Relaxed structures from a DFT study of O at the asymmetric 52.2° grain boundary (3 -4 0)/(2 -11 10) (Σ75) in fcc Cu

They can include metastable forms and reference structures, such as a clean host or a free molecule. Learned potentials proposed many of the starting structures, and made any amorphous part.

A form of the boundary (Cu249O16), relaxed in r2SCAN:
265
Lattice="9.1162 0 -0.0019 2.1037 10.5187 -0.0048 3.6322 -0.2381 31.5573" pbc="T T T"
Cu 0 0 0
Cu 9.813 3.492 0
Cu 10.516 7.014 -0.001
Cu 6.66 0.495 0.337
Cu 7.361 3.993 0.346
Cu 8.061 7.502 0.339
Cu 4.207 0.982 0.718
Cu 4.904 4.488 0.713
Cu 5.611 7.994 0.716
Cu 1.754 1.469 1.093
Cu 2.452 4.976 1.071
Cu 3.156 8.489 1.099
Cu 8.411 1.969 1.419
Cu 9.114 5.46 1.432
Cu 9.814 8.982 1.407
Cu 5.954 2.454 1.786
Cu 6.653 5.949 1.784
Cu 7.361 9.472 1.78
Cu 4.203 6.454 2.149
Cu 3.496 2.936 2.156
Cu 4.908 9.961 2.16
Cu 1.05 3.426 2.508
Cu 1.751 6.934 2.49
Cu 2.449 10.461 2.498
Cu 7.006 0.435 2.831
Cu 8.404 7.432 2.809
Cu 7.706 3.922 2.852
Cu 4.555 0.91 3.22
Cu 5.239 4.406 3.208
Cu 5.957 7.927 3.211
Cu 2.095 1.39 3.624
Cu 2.805 4.897 3.573
Cu 3.508 8.429 3.614
Cu 8.752 1.906 3.941
Cu 9.468 5.382 3.94
Cu 10.16 8.909 3.876
Cu 6.295 2.413 4.303
Cu 7.005 5.882 4.272
Cu 7.721 9.419 4.282
Cu 4.537 6.375 4.649
Cu 3.823 2.842 4.656
Cu 5.256 9.892 4.677
Cu 1.385 3.357 5.01
Cu 2.113 6.852 4.983
Cu 2.787 10.39 5.023
Cu 7.343 0.4 5.327
Cu 8.745 7.362 5.253
Cu 8.062 3.9 5.391
Cu 6.269 7.843 5.635
Cu 4.897 0.826 5.734
Cu 5.593 4.392 5.711
Cu 3.09 4.822 6.101
Cu 3.828 8.393 6.097
Cu 2.446 1.238 6.191
Cu 10.497 8.774 6.254
Cu 9.038 1.789 6.402
Cu 9.781 5.399 6.442
Cu 7.328 5.883 6.749
Cu 6.658 2.409 6.789
Cu 8.228 9.452 6.814
Cu 4.218 2.855 7.081
Cu 4.775 6.182 7.179
Cu 1.71 3.276 7.431
O 6.912 8.184 7.412
Cu 5.7 9.647 7.652
Cu 11.669 10.184 7.923
Cu 2.446 6.851 7.968
O 4.035 7.794 7.989
O 2.197 0.351 8.088
Cu 5.396 0.898 8.132
O 10.002 9.293 8.061
O 9.261 2.436 8.232
O 9.815 6.329 8.157
Cu 5.74 4.264 8.339
Cu 8.283 4.018 8.371
Cu 3.283 4.431 8.748
O 7.218 5.55 8.72
Cu 3.281 1.797 9.03
Cu 6.374 7.207 9.13
Cu 6.879 2.273 9.473
Cu 9.673 7.8 9.522
Cu 9.318 10.328 9.54
Cu 10.158 5.221 9.717
O 5.897 8.976 9.736
Cu 10.32 2.762 9.925
Cu 4.013 8.208 10.003
Cu 1.578 0.253 10.057
Cu 4.536 5.744 10.271
Cu 4.771 3.232 10.367
Cu 5.146 0.799 10.542
Cu 7.656 8.79 10.624
Cu 7.991 6.19 10.666
Cu 8.293 3.747 10.931
Cu 8.627 1.25 11.014
Cu 11.095 9.266 11.038
Cu 11.478 6.775 11.113
Cu 2.701 4.258 11.266
Cu 3.017 1.766 11.483
Cu 5.48 9.791 11.546
Cu 5.88 7.229 11.683
Cu 6.2 4.741 11.803
Cu 6.551 2.286 11.959
Cu 9.009 10.296 12.037
Cu 9.364 7.778 12.059
Cu 9.74 5.286 12.22
Cu 10.063 2.786 12.418
Cu 10.387 0.277 12.502
Cu 3.744 8.287 12.536
Cu 4.087 5.793 12.714
Cu 4.438 3.292 12.883
Cu 4.779 0.794 13.008
Cu 7.254 8.813 13.096
Cu 7.624 6.299 13.178
Cu 7.957 3.818 13.381
Cu 8.303 1.313 13.502
Cu 10.753 9.321 13.562
Cu 11.106 6.829 13.656
Cu 11.466 4.327 13.812
Cu 2.679 1.826 13.977
Cu 5.134 9.84 14.027
Cu 5.494 7.338 14.14
Cu 5.84 4.843 14.304
Cu 6.19 2.34 14.448
Cu 8.652 10.361 14.533
Cu 9.01 7.852 14.603
Cu 9.369 5.356 14.749
Cu 9.706 2.861 14.918
Cu 10.053 0.351 15.017
Cu 12.512 8.368 15.073
Cu 3.738 5.868 15.224
Cu 4.086 3.364 15.387
Cu 4.438 0.866 15.498
Cu 6.895 8.881 15.569
Cu 7.255 6.381 15.69
Cu 7.59 3.886 15.868
Cu 7.95 1.387 15.989
Cu 10.408 9.401 16.06
Cu 10.759 6.904 16.171
Cu 11.108 4.4 16.333
Cu 2.334 1.9 16.485
Cu 4.793 9.917 16.541
Cu 5.139 7.407 16.64
Cu 5.477 4.911 16.809
Cu 6.193 -0.094 17.025
Cu 5.836 2.415 16.955
Cu 8.656 7.928 17.11
Cu 9.005 5.425 17.254
Cu 9.351 2.929 17.418
Cu 9.711 0.427 17.531
Cu 12.166 8.441 17.581
Cu 3.379 5.941 17.746
Cu 3.739 3.438 17.902
Cu 4.093 0.946 17.995
Cu 6.542 8.955 18.056
Cu 6.889 6.449 18.176
Cu 7.221 3.968 18.38
Cu 7.592 1.454 18.461
Cu 10.066 9.474 18.55
Cu 10.407 6.975 18.675
Cu 10.759 4.474 18.843
Cu 11.101 1.98 19.022
Cu 4.782 7.482 19.14
Cu 4.459 9.991 19.056
Cu 5.105 4.981 19.338
Cu 5.837 -0.028 19.521
Cu 5.481 2.49 19.499
Cu 8.295 7.982 19.599
Cu 8.645 5.526 19.755
Cu 8.965 3.039 19.875
Cu 9.365 0.477 20.012
Cu 11.828 8.501 20.075
Cu 12.145 6.01 20.292
Cu 3.368 3.492 20.445
Cu 3.75 1.001 20.52
Cu 6.218 9.017 20.544
Cu 6.552 6.521 20.627
Cu 7.189 1.478 20.934
Cu 6.855 4.077 20.892
Cu 9.699 9.468 21.016
Cu 10.074 7.035 21.19
Cu 10.309 4.524 21.287
Cu 13.267 10.015 21.5
Cu 10.833 2.06 21.554
Cu 4.526 7.506 21.633
O 8.948 1.291 21.822
Cu 4.688 5.046 21.841
Cu 5.527 -0.061 22.018
Cu 5.172 2.468 22.036
Cu 7.966 7.994 22.085
Cu 8.472 3.06 22.427
Cu 11.564 8.47 22.528
O 7.628 4.717 22.838
Cu 11.563 5.837 22.81
Cu 9.105 6.004 23.219
Cu 6.562 6.25 23.186
O 5.585 7.831 23.326
O 5.031 3.938 23.401
Cu 9.449 9.37 23.426
O 4.843 0.975 23.497
O 12.648 9.916 23.469
Cu 3.176 0.083 23.635
O 10.81 2.473 23.569
Cu 12.399 3.416 23.59
Cu 9.146 0.621 23.906
O 7.934 2.084 24.146
Cu 13.135 6.992 24.127
Cu 10.07 4.086 24.379
Cu 10.628 7.413 24.477
Cu 6.618 0.816 24.744
Cu 7.517 4.384 24.809
Cu 8.188 7.859 24.769
Cu 5.065 4.869 25.116
Cu 5.807 8.478 25.156
Cu 4.348 1.494 25.304
Cu 12.399 9.03 25.367
Cu 11.017 1.875 25.461
Cu 11.755 5.445 25.457
Cu 9.252 5.875 25.847
Cu 9.949 9.441 25.824
Cu 8.577 2.424 25.923
Cu 6.783 6.367 26.167
Cu 7.502 9.868 26.231
Cu 6.1 2.906 26.305
Cu 12.058 -0.123 26.535
Cu 13.46 6.911 26.547
Cu 12.732 3.415 26.575
Cu 9.59 0.375 26.881
Cu 10.309 3.893 26.909
Cu 11.022 7.426 26.902
Cu 7.125 0.849 27.276
Cu 7.841 4.386 27.286
Cu 8.55 7.854 27.255
Cu 5.377 4.885 27.618
Cu 6.094 8.362 27.617
Cu 4.686 1.358 27.681
Cu 11.337 1.838 27.943
Cu 12.75 8.878 27.934
Cu 12.041 5.37 27.985
Cu 8.888 2.34 28.347
Cu 9.606 5.862 28.35
Cu 10.29 9.358 28.338
Cu 6.442 2.836 28.749
Cu 7.14 6.346 28.706
Cu 7.84 9.832 28.727
Cu 13.796 6.842 29.05
Cu 12.397 -0.193 29.06
Cu 13.094 3.334 29.068
Cu 9.937 0.306 29.398
Cu 10.643 3.813 29.409
Cu 11.35 7.332 29.402
Cu 7.484 0.795 29.778
Cu 8.193 4.319 29.774
Cu 8.891 7.814 29.772
Cu 5.732 4.808 30.126
Cu 6.434 8.298 30.139
Cu 5.031 1.285 30.151
Cu 11.689 1.779 30.459
Cu 12.394 5.292 30.487
Cu 13.091 8.799 30.465
Cu 9.234 2.274 30.842
Cu 9.941 5.78 30.845
Cu 10.639 9.286 30.84
Cu 6.785 2.765 31.218
Cu 7.484 6.275 31.212
Cu 8.186 9.772 31.221

A form of the boundary (Cu249O16), relaxed in r2SCAN:
265
Lattice="9.1162 0 -0.0045 2.1037 10.5187 0.0041 3.786 -0.6297 31.4549" pbc="T T T"
Cu 0 0 0
Cu 9.804 3.52 0.002
Cu 10.517 7.014 -0.005
Cu 8.06 7.497 0.329
Cu 6.664 0.498 0.382
Cu 7.359 3.996 0.355
Cu 4.209 0.988 0.727
Cu 4.906 4.489 0.727
Cu 5.611 7.986 0.696
Cu 1.754 1.469 1.088
Cu 2.46 4.98 1.077
Cu 3.157 8.484 1.074
Cu 8.407 1.97 1.431
Cu 9.112 5.462 1.42
Cu 9.816 8.984 1.415
Cu 5.959 2.457 1.819
Cu 6.655 5.949 1.794
Cu 7.358 9.468 1.75
Cu 4.901 9.957 2.102
Cu 3.498 2.936 2.179
Cu 4.219 6.455 2.158
Cu 1.048 3.434 2.486
Cu 1.757 6.944 2.471
Cu 2.447 10.451 2.491
Cu 8.415 7.428 2.798
Cu 7.012 0.429 2.902
Cu 7.696 3.936 2.869
Cu 4.55 0.897 3.215
Cu 5.971 7.926 3.202
Cu 5.253 4.406 3.251
Cu 2.07 1.378 3.63
Cu 2.835 4.917 3.568
Cu 3.497 8.419 3.585
Cu 8.733 1.895 3.924
Cu 9.477 5.416 3.916
Cu 10.159 8.9 3.912
Cu 7.737 9.38 4.206
Cu 6.996 5.94 4.308
Cu 6.295 2.37 4.373
Cu 5.221 9.849 4.552
Cu 3.815 2.789 4.693
Cu 4.595 6.453 4.686
Cu 1.403 3.41 4.927
Cu 2.148 6.864 4.955
Cu 2.755 10.34 5.012
Cu 8.725 7.356 5.256
Cu 8.082 3.947 5.363
Cu 7.345 0.332 5.474
Cu 4.885 0.689 5.668
Cu 5.635 4.411 5.735
Cu 6.33 8.01 5.782
Cu 3.227 4.818 6.026
Cu 3.826 8.439 6.127
Cu 2.487 1.03 6.206
Cu 9.113 1.901 6.292
Cu 9.82 5.445 6.421
Cu 10.473 8.675 6.372
Cu 6.745 2.45 6.816
Cu 7.336 5.921 6.781
Cu 4.383 2.722 7.054
O 6.804 9.522 7.117
Cu 1.956 3.073 7.245
Cu 4.883 6.297 7.172
O 9.839 10.245 7.495
Cu 8.144 8.331 7.636
Cu 9.583 -0.078 7.739
O 9.732 7.349 7.686
Cu 5.623 0.613 7.973
O 3.97 7.833 7.99
O 2.286 0.154 8.1
O 10.762 4.924 8.086
O 9.463 2.351 8.168
Cu 2.633 6.547 8.234
Cu 8.376 3.841 8.319
Cu 5.804 4.279 8.372
O 7.456 5.422 8.702
Cu 3.38 4.147 8.818
Cu 3.424 1.576 8.938
Cu 5.896 9.467 8.885
Cu 6.352 7.02 9.09
Cu 6.907 2.122 9.393
Cu 9.512 10.11 9.439
Cu 9.791 7.574 9.603
Cu 10.428 2.541 9.896
Cu 10.115 5.046 9.895
Cu 1.655 0.028 10
Cu 4.157 8.032 9.975
Cu 4.586 5.587 10.245
Cu 4.862 3.038 10.346
Cu 5.22 0.555 10.413
Cu 7.688 8.603 10.44
Cu 8.013 6.027 10.653
Cu 8.701 1.06 10.947
Cu 8.349 3.539 10.89
Cu 11.179 9.078 11.002
Cu 11.557 6.593 11.114
Cu 2.792 4.065 11.295
Cu 3.102 1.572 11.414
Cu 5.577 9.587 11.419
Cu 5.946 7.123 11.582
Cu 6.258 4.57 11.756
Cu 6.61 2.08 11.89
Cu 9.077 10.092 11.931
Cu 9.422 7.595 12.029
Cu 9.777 5.105 12.252
Cu 10.471 0.094 12.449
Cu 10.136 2.597 12.368
Cu 3.832 8.125 12.504
Cu 4.174 5.626 12.692
Cu 4.521 3.101 12.85
Cu 4.861 0.605 12.921
Cu 7.332 8.641 13.007
Cu 7.664 6.129 13.137
Cu 8.012 3.627 13.334
Cu 8.366 1.124 13.441
Cu 10.824 9.14 13.517
Cu 11.187 6.655 13.628
Cu 11.538 4.147 13.787
Cu 2.761 1.639 13.919
Cu 5.221 9.661 13.968
Cu 5.574 7.169 14.09
Cu 5.915 4.66 14.254
Cu 6.264 2.148 14.399
Cu 8.724 10.176 14.465
Cu 9.075 7.671 14.551
Cu 9.427 5.177 14.716
Cu 9.773 2.671 14.859
Cu 10.125 0.168 14.96
Cu 12.59 8.193 15.031
Cu 3.819 5.693 15.181
Cu 4.162 3.181 15.337
Cu 4.515 0.683 15.44
Cu 6.969 8.707 15.516
Cu 7.323 6.205 15.644
Cu 7.667 3.699 15.813
Cu 8.021 1.197 15.941
Cu 10.475 9.222 16.018
Cu 10.829 6.723 16.12
Cu 11.171 4.212 16.277
Cu 2.4 1.711 16.426
Cu 4.865 9.736 16.497
Cu 5.218 7.233 16.598
Cu 5.564 4.728 16.741
Cu 5.915 2.233 16.906
Cu 6.267 -0.271 16.992
Cu 8.726 7.756 17.059
Cu 9.075 5.244 17.203
Cu 9.416 2.735 17.367
Cu 9.769 0.243 17.489
Cu 12.229 8.266 17.538
Cu 3.453 5.757 17.67
Cu 3.803 3.249 17.829
Cu 4.166 0.764 17.94
Cu 6.624 8.78 18.016
Cu 6.978 6.277 18.123
Cu 7.326 3.775 18.32
Cu 7.659 1.263 18.45
Cu 10.129 9.299 18.536
Cu 10.47 6.803 18.607
Cu 10.817 4.278 18.765
Cu 11.158 1.779 18.953
Cu 4.519 9.81 19.008
Cu 4.855 7.307 19.089
Cu 5.213 4.799 19.205
Cu 5.568 2.31 19.428
Cu 5.913 -0.188 19.526
Cu 8.38 7.824 19.567
Cu 8.732 5.334 19.701
Cu 9.044 2.781 19.875
Cu 9.414 0.317 20.038
Cu 11.888 8.332 20.043
Cu 12.199 5.839 20.162
Cu 3.433 3.311 20.343
Cu 3.811 0.826 20.455
Cu 6.29 8.845 20.51
Cu 6.641 6.366 20.567
Cu 6.977 3.878 20.804
Cu 7.303 1.301 21.017
Cu 9.77 9.35 21.044
Cu 10.129 6.866 21.111
Cu 10.404 4.317 21.212
Cu 10.833 1.872 21.482
Cu 13.335 9.877 21.457
Cu 4.875 4.858 21.562
Cu 4.562 7.363 21.561
Cu 5.199 2.331 21.854
Cu 5.478 -0.206 22.018
Cu 8.083 7.782 22.064
Cu 8.638 2.884 22.367
Cu 11.566 8.328 22.519
Cu 9.095 0.438 22.572
Cu 11.611 5.757 22.639
O 7.534 4.482 22.755
Cu 9.187 5.625 23.085
Cu 6.614 6.063 23.138
Cu 12.357 3.358 23.223
O 5.527 7.553 23.289
O 4.228 4.98 23.371
O 12.705 9.751 23.357
O 11.02 2.071 23.467
Cu 9.368 9.291 23.484
Cu 5.407 9.982 23.718
Cu 6.847 1.573 23.821
O 5.259 2.555 23.771
O 5.152 -0.341 23.962
Cu 13.034 6.831 24.212
O 8.186 0.382 24.34
Cu 10.107 3.607 24.285
Cu 10.607 7.182 24.403
Cu 8.245 7.454 24.641
Cu 7.654 3.983 24.676
Cu 5.171 4.459 25.036
Cu 4.517 1.229 25.085
Cu 5.877 8.003 25.165
Cu 11.164 1.466 25.33
Cu 12.503 8.874 25.251
Cu 11.764 5.086 25.431
Cu 8.66 1.895 25.675
Cu 9.356 5.493 25.722
Cu 10.106 9.215 25.789
Cu 7.645 9.573 25.983
Cu 6.909 5.958 26.094
Cu 6.266 2.548 26.201
Cu 12.236 -0.436 26.445
Cu 12.842 3.04 26.502
Cu 13.587 6.495 26.53
Cu 10.395 3.451 26.771
Cu 11.175 7.115 26.764
Cu 9.769 0.055 26.905
Cu 7.994 3.964 27.149
Cu 8.695 7.534 27.084
Cu 7.253 0.524 27.251
Cu 4.832 1.004 27.545
Cu 5.513 4.488 27.541
Cu 6.257 8.009 27.533
Cu 12.92 8.526 27.828
Cu 11.493 1.485 27.873
Cu 12.155 4.987 27.889
Cu 9.738 5.498 28.206
Cu 10.44 9.007 28.242
Cu 9.019 1.978 28.255
Cu 7.294 5.968 28.588
Cu 7.978 9.475 28.555
Cu 6.575 2.477 28.659
Cu 12.544 -0.546 28.966
Cu 13.234 2.961 28.986
Cu 13.942 6.47 28.971
Cu 10.772 3.449 29.299
Cu 11.492 6.969 29.278
Cu 10.089 -0.053 29.355
Cu 9.032 7.447 29.638
Cu 7.632 0.437 29.707
Cu 8.335 3.955 29.663
Cu 5.175 0.92 30.042
Cu 5.878 4.443 30.037
Cu 6.583 7.934 30.026
Cu 11.833 1.42 30.383
Cu 12.53 4.924 30.38
Cu 13.236 8.435 30.369
Cu 10.084 5.415 30.73
Cu 10.781 8.916 30.731
Cu 9.38 1.919 30.761
Cu 6.931 2.407 31.128
Cu 7.632 5.908 31.103
Cu 8.326 9.406 31.075

A form of the boundary (Cu249O16), relaxed in r2SCAN:
265
Lattice="9.1162 0 0.0015 2.1037 10.5187 -0.0004 3.868 -0.9707 31.4256" pbc="T T T"
Cu 0 0 0
Cu 0.706 3.504 0.008
Cu 7.36 3.995 0.345
Cu 8.062 7.497 0.331
Cu 6.665 0.499 0.372
Cu 4.205 0.983 0.719
Cu 4.906 4.49 0.719
Cu 5.609 7.989 0.712
Cu 1.754 1.468 1.095
Cu 2.459 4.982 1.081
Cu 3.155 8.482 1.086
Cu 8.412 1.97 1.427
Cu 9.113 5.458 1.42
Cu 9.815 8.984 1.407
Cu 5.961 2.458 1.797
Cu 6.652 5.953 1.786
Cu 7.359 9.463 1.753
Cu 4.896 9.957 2.127
Cu 3.501 2.939 2.157
Cu 4.215 6.455 2.169
Cu 0.346 -0.071 2.499
Cu 1.058 3.435 2.508
Cu 1.753 6.935 2.476
Cu 8.406 7.421 2.795
Cu 7.013 0.425 2.893
Cu 7.705 3.938 2.858
Cu 4.547 0.903 3.185
Cu 5.254 4.41 3.227
Cu 5.957 7.925 3.225
Cu 2.082 1.399 3.642
Cu 2.841 4.907 3.587
Cu 3.499 8.409 3.611
Cu 8.747 1.896 3.918
Cu 9.48 5.395 3.924
Cu 10.153 8.888 3.898
Cu 7.713 9.388 4.214
Cu 6.323 2.391 4.32
Cu 6.979 5.913 4.29
Cu 3.827 2.848 4.648
Cu 5.225 9.87 4.596
Cu 4.576 6.422 4.714
Cu 2.14 6.822 4.946
Cu 1.413 3.416 5
Cu 2.773 10.34 5.006
Cu 8.703 7.329 5.225
Cu 7.317 0.312 5.441
Cu 8.092 3.941 5.38
Cu 4.876 0.797 5.595
Cu 5.592 4.389 5.721
Cu 6.32 7.972 5.779
Cu 2.476 1.184 6.207
Cu 3.14 4.808 6.17
Cu 3.824 8.405 6.155
Cu 9.078 1.887 6.278
Cu 10.472 8.604 6.33
Cu 9.84 5.476 6.544
Cu 7.303 5.87 6.746
Cu 6.677 2.406 6.768
Cu 4.307 2.729 7.042
Cu 4.852 6.237 7.221
O 6.882 9.26 7.181
O 9.801 10.177 7.313
Cu 1.69 3.318 7.417
Cu 9.617 -0.127 7.562
O 9.92 7.175 7.711
Cu 8.265 8.115 7.659
O 2.362 0.131 7.902
Cu 5.63 0.466 7.862
O 3.872 7.715 7.972
O 9.378 2.18 8.205
Cu 8.406 3.76 8.287
Cu 5.821 4.194 8.352
Cu 2.591 6.306 8.444
O 7.502 5.337 8.648
Cu 3.365 4.055 8.822
Cu 3.471 1.459 8.871
Cu 5.916 9.337 8.863
Cu 6.378 6.881 9.104
Cu 6.901 1.996 9.313
Cu 9.344 9.93 9.393
O 11.296 10.03 9.518
Cu 9.771 7.364 9.638
Cu 10.235 4.848 9.706
Cu 10.517 2.436 9.853
Cu 4.232 7.868 9.934
Cu 1.896 -0.08 10.021
Cu 4.617 5.448 10.229
Cu 4.903 2.9 10.312
Cu 5.216 0.402 10.369
Cu 7.696 8.426 10.47
Cu 8.08 5.835 10.629
Cu 8.402 3.378 10.845
Cu 8.742 0.918 10.883
Cu 11.229 8.836 11.044
Cu 11.591 6.392 11.086
Cu 2.835 3.907 11.268
Cu 3.178 1.435 11.408
Cu 5.64 9.405 11.452
Cu 5.993 6.942 11.592
Cu 6.304 4.405 11.719
Cu 6.654 1.903 11.832
Cu 9.091 9.922 11.927
Cu 9.447 7.414 12.051
Cu 9.827 4.922 12.187
Cu 10.178 2.416 12.331
Cu 10.54 -0.075 12.463
Cu 3.883 7.933 12.505
Cu 4.223 5.445 12.687
Cu 4.582 2.938 12.828
Cu 4.913 0.434 12.913
Cu 7.377 8.459 13.033
Cu 7.715 5.94 13.125
Cu 8.057 3.446 13.291
Cu 8.417 0.943 13.38
Cu 10.871 8.959 13.495
Cu 11.23 6.47 13.605
Cu 11.58 3.97 13.752
Cu 2.819 1.468 13.9
Cu 5.274 9.481 13.974
Cu 5.626 6.986 14.089
Cu 5.97 4.482 14.243
Cu 6.317 1.973 14.356
Cu 8.776 9.999 14.452
Cu 9.122 7.487 14.563
Cu 9.474 4.992 14.683
Cu 9.823 2.49 14.829
Cu 10.171 -0.011 14.944
Cu 12.638 8.011 15.028
Cu 3.868 5.513 15.173
Cu 4.213 3.013 15.319
Cu 4.571 0.51 15.428
Cu 7.023 8.527 15.531
Cu 7.374 6.027 15.644
Cu 7.719 3.519 15.781
Cu 8.07 1.019 15.894
Cu 10.522 9.035 15.996
Cu 10.88 6.533 16.106
Cu 11.225 4.033 16.252
Cu 2.455 1.534 16.397
Cu 4.922 9.557 16.481
Cu 5.271 7.055 16.596
Cu 5.619 4.554 16.742
Cu 5.971 2.059 16.862
Cu 6.318 -0.453 16.973
Cu 8.776 7.572 17.069
Cu 9.123 5.064 17.181
Cu 9.467 2.56 17.335
Cu 9.819 0.065 17.45
Cu 12.274 8.077 17.525
Cu 3.513 5.576 17.673
Cu 3.863 3.076 17.82
Cu 4.223 0.587 17.93
Cu 6.676 8.602 18.045
Cu 7.036 6.1 18.134
Cu 7.378 3.605 18.3
Cu 7.716 1.087 18.392
Cu 10.181 9.112 18.512
Cu 10.511 6.607 18.597
Cu 10.871 4.101 18.738
Cu 11.211 1.613 18.92
Cu 4.553 9.62 18.962
Cu 4.915 7.13 19.094
Cu 5.266 4.624 19.238
Cu 5.646 2.132 19.374
Cu 6.002 -0.376 19.498
Cu 8.439 7.643 19.593
Cu 8.789 5.141 19.706
Cu 9.1 2.603 19.833
Cu 9.453 0.141 19.972
Cu 11.915 8.111 20.017
Cu 12.258 5.639 20.156
Cu 3.502 3.154 20.339
Cu 3.864 0.709 20.381
Cu 6.352 8.627 20.542
Cu 6.691 6.167 20.58
Cu 7.014 3.71 20.796
Cu 7.397 1.12 20.955
Cu 10.19 6.646 21.113
Cu 9.877 9.143 21.056
Cu 10.476 4.098 21.196
Cu 13.198 9.626 21.404
Cu 10.861 1.677 21.491
Cu 4.576 7.11 21.572
Cu 4.858 4.698 21.719
Cu 5.322 2.182 21.787
O 3.798 -0.484 21.907
Cu 5.749 -0.385 22.032
Cu 8.192 7.549 22.112
Cu 8.715 2.665 22.321
Cu 9.177 0.209 22.562
Cu 11.728 5.491 22.603
Cu 11.622 8.086 22.554
O 7.591 4.209 22.777
Cu 12.502 3.239 22.981
Cu 9.272 5.351 23.073
Cu 6.687 5.786 23.138
O 5.715 7.366 23.22
O 11.221 1.831 23.453
O 12.731 9.415 23.523
Cu 9.463 9.08 23.563
O 5.173 2.37 23.714
Cu 6.828 1.431 23.766
Cu 5.476 9.672 23.863
Cu 13.403 6.228 24.008
O 5.293 -0.631 24.112
O 8.212 0.285 24.244
Cu 10.241 3.309 24.204
Cu 10.787 6.817 24.383
Cu 7.791 3.676 24.678
Cu 8.416 7.14 24.657
Cu 5.253 4.07 24.881
Cu 4.621 0.942 25.095
Cu 6.015 7.659 25.147
Cu 12.617 8.362 25.218
Cu 11.269 1.141 25.27
Cu 11.953 4.738 25.255
Cu 8.773 1.574 25.646
Cu 9.501 5.156 25.704
Cu 10.217 8.749 25.829
Cu 7.001 5.605 26.045
Cu 7.776 9.234 25.984
Cu 6.39 2.217 26.2
Cu 12.32 -0.794 26.419
Cu 13.68 6.13 26.424
Cu 12.953 2.724 26.479
Cu 10.517 3.124 26.711
Cu 9.868 -0.324 26.829
Cu 11.267 6.698 26.777
Cu 8.114 3.633 27.135
Cu 8.771 7.154 27.105
Cu 7.38 0.158 27.211
Cu 4.94 0.658 27.527
Cu 5.614 4.151 27.501
Cu 6.346 7.65 27.507
Cu 11.594 1.136 27.814
Cu 12.252 4.639 27.838
Cu 13.011 8.146 27.783
Cu 9.136 1.621 28.2
Cu 9.839 5.136 28.198
Cu 10.546 8.643 28.24
Cu 8.08 9.121 28.532
Cu 6.687 2.125 28.629
Cu 7.388 5.607 28.567
Cu 13.34 2.611 28.949
Cu 14.035 6.111 28.917
Cu 14.747 9.616 28.926
Cu 10.197 -0.412 29.298
Cu 10.878 3.091 29.256
Cu 11.593 6.606 29.268
Cu 8.442 3.593 29.639
Cu 9.132 7.087 29.628
Cu 7.734 0.083 29.672
Cu 5.278 0.562 30.018
Cu 5.98 4.088 30.005
Cu 6.681 7.576 29.998
Cu 11.938 1.063 30.339
Cu 12.634 4.564 30.344
Cu 13.339 8.078 30.329
Cu 9.484 1.556 30.713
Cu 10.187 5.056 30.706
Cu 10.888 8.563 30.706
Cu 7.032 2.049 31.094
Cu 7.733 5.55 31.08
Cu 8.428 9.046 31.053
Cu 5.271 6.042 31.415
